Relaxed point defects in Sc6AsS4 (Cmcm)

Each is one defect in a periodic cell, named by the atoms that it adds and removes. Nearby atoms may have rearranged, and its site needn't be the most stable one. Unless it was free, the lattice is the bulk crystal's, which may come from another functional.

One S vacancy (As10S39Sc60), relaxed in r2SCAN:
109
Lattice="-9.1995 -6.0166 0 18.399 0 0 0 0 18.4345" pbc="T T T"
Sc -1.848 -6.016 0.001
Sc 1.848 -6.016 0.001
Sc 9.199 -6.014 0.006
Sc 3.674 -0.004 0.001
Sc 14.725 -0.004 0.001
S 5.515 -1.693 0.736
S 12.884 -1.693 0.736
S -1.834 -1.689 0.778
S 1.834 -1.689 0.778
Sc 0 -3.376 1.537
Sc -3.689 -3.318 1.615
Sc 3.689 -3.318 1.615
Sc 7.367 -3.253 1.715
Sc 11.032 -3.253 1.715
S -5.54 -4.969 2.319
S -1.835 -4.979 2.309
S 1.835 -4.979 2.309
S 5.54 -4.969 2.319
S 9.199 -4.971 2.314
Sc 9.199 -0.675 2.944
Sc 5.534 -0.601 3.022
Sc 12.864 -0.601 3.022
Sc 1.828 -0.594 3.052
Sc 16.571 -0.594 3.052
Sc -5.509 -4.012 4.607
Sc -1.835 -4.007 4.587
Sc 1.835 -4.007 4.587
Sc 5.509 -4.012 4.607
Sc 9.199 -3.995 4.594
As 7.351 -2.053 4.56
As 11.048 -2.053 4.56
As 3.678 -2.041 4.649
As 14.721 -2.041 4.649
As 0 -2.04 4.717
Sc 9.199 -0.589 6.131
Sc 1.842 -0.589 6.195
Sc 5.521 -0.587 6.172
Sc 12.878 -0.587 6.172
Sc 16.557 -0.589 6.195
S -5.514 -4.957 6.904
S -1.834 -4.968 6.883
S 1.834 -4.968 6.883
S 5.514 -4.957 6.904
S 9.199 -4.949 6.901
Sc -3.664 -3.269 7.522
Sc 3.664 -3.269 7.522
Sc 0 -3.247 7.46
Sc 7.351 -3.299 7.612
Sc 11.048 -3.299 7.612
S 9.199 -1.662 8.419
S -1.832 -1.681 8.493
S 1.832 -1.681 8.493
S 5.51 -1.673 8.46
S 12.889 -1.673 8.46
Sc -5.523 -6.002 9.223
Sc -1.839 -6.012 9.209
Sc 1.839 -6.012 9.209
Sc 5.523 -6.002 9.223
Sc 9.199 -5.997 9.228
S 0 -4.317 9.934
S -3.671 -4.321 9.952
S 3.671 -4.321 9.952
S 7.357 -4.325 9.99
S 11.042 -4.325 9.99
Sc 5.505 -2.707 10.847
Sc 9.199 -2.674 10.768
Sc 12.894 -2.707 10.847
Sc -1.834 -2.748 10.951
Sc 1.834 -2.748 10.951
S 0 -1.03 11.546
S 3.674 -1.035 11.539
S 7.356 -1.047 11.529
S 11.043 -1.047 11.529
S 14.725 -1.035 11.539
Sc -3.682 -5.412 12.248
Sc 0 -5.412 12.237
Sc 3.682 -5.412 12.248
Sc -7.36 -5.415 12.279
Sc 7.36 -5.415 12.279
As -1.839 -3.971 13.764
As 1.839 -3.971 13.764
Sc 0 -2.01 13.831
Sc 3.681 -2.008 13.827
Sc 7.364 -2.008 13.83
Sc 11.035 -2.008 13.83
Sc 14.718 -2.008 13.827
As -5.518 -3.97 13.864
As 5.518 -3.97 13.864
As 9.199 -3.979 13.948
Sc 0 -5.461 15.382
Sc -7.359 -5.414 15.429
Sc -3.672 -5.441 15.392
Sc 3.672 -5.441 15.392
Sc 7.359 -5.414 15.429
S 0 -1.066 16.124
S 3.68 -1.066 16.122
S 7.366 -1.066 16.135
S 11.033 -1.066 16.135
S 14.719 -1.066 16.122
Sc 9.199 -2.807 16.613
Sc 5.538 -2.751 16.769
Sc 12.861 -2.751 16.769
Sc -1.836 -2.721 16.856
Sc 1.836 -2.721 16.856
S 0 -4.367 17.639
S -3.674 -4.359 17.678
S 3.674 -4.359 17.678
S 7.384 -4.31 17.727
S 11.015 -4.31 17.727
